Relaxed structures from a DFT study of the reaction CH3* → CH3(g) (desorption of a radical) at a surface Al atom on otherwise clean AlAs(110)

They can include metastable forms and reference structures, such as a clean host or a free molecule. Learned potentials proposed many of the starting structures, and made any amorphous part.

A slab (Al30As30CH15, net moment 1 μB), relaxed in r2SCAN+rVV10 with the first 24 atoms held:
76
Lattice="12.0183 0 0 0 11.331 0 0 0 25" pbc="T T F"
H 0 0.912 6
H 4.006 0.912 6
H 8.012 0.912 6
H 2.003 3.366 6.041
H 6.009 3.366 6.041
H 10.015 3.366 6.041
H 0 6.578 6
H 4.006 6.578 6
H 8.012 6.578 6
H 2.003 9.031 6.041
H 6.009 9.031 6.041
H 10.015 9.031 6.041
Al 0 0 7.29
Al 4.006 0 7.29
Al 8.012 0 7.29
As 2.003 4.249 7.29
As 6.009 4.249 7.29
As 10.015 4.249 7.29
Al 0 5.665 7.29
Al 4.006 5.665 7.29
Al 8.012 5.665 7.29
As 2.003 9.915 7.29
As 6.009 9.915 7.29
As 10.015 9.915 7.29
As 0.004 1.35 9.314
As 4.004 1.343 9.319
As 8.014 1.344 9.319
Al 2.006 2.767 9.27
Al 6.008 2.753 9.25
Al 10.017 2.761 9.269
As 0 7.011 9.32
As 4.004 7.002 9.331
As 8.011 7.022 9.309
Al 2.007 8.423 9.266
Al 5.998 8.426 9.27
Al 10.02 8.427 9.264
As 2.001 4.161 11.297
As 6.008 4.182 11.251
As 10.018 4.165 11.299
Al 0.007 5.596 11.303
Al 3.992 5.594 11.333
Al 8.021 5.595 11.276
As 2 9.81 11.302
As 6.003 9.813 11.309
As 10.024 9.828 11.289
Al 3.998 11.243 11.292
Al 8.009 11.24 11.289
Al 0.006 11.257 11.287
As 0.006 1.375 13.278
As 3.981 1.361 13.292
As 8.013 1.362 13.288
Al 5.991 2.744 13.255
As 0.011 7.012 13.324
As 8.024 7.069 13.259
Al 1.999 2.829 13.392
Al 10.016 2.784 13.366
As 4.012 6.958 13.361
Al 2.032 8.433 13.385
Al 5.967 8.439 13.395
Al 10.046 8.465 13.367
Al 8.153 5.247 14.817
Al 4.003 10.842 14.843
Al 8.012 10.839 14.833
Al 0.002 10.863 14.831
Al 0.018 5.15 14.884
As 5.951 4.326 15.122
As 1.971 3.967 15.534
As 10.027 3.973 15.534
Al 3.785 5.615 15.466
As 1.995 9.69 15.505
As 6.012 9.69 15.517
As 10.022 9.687 15.502
C 3.944 6.623 17.128
H 4.839 7.249 17.155
H 3.08 7.276 17.28
H 3.987 5.928 17.972
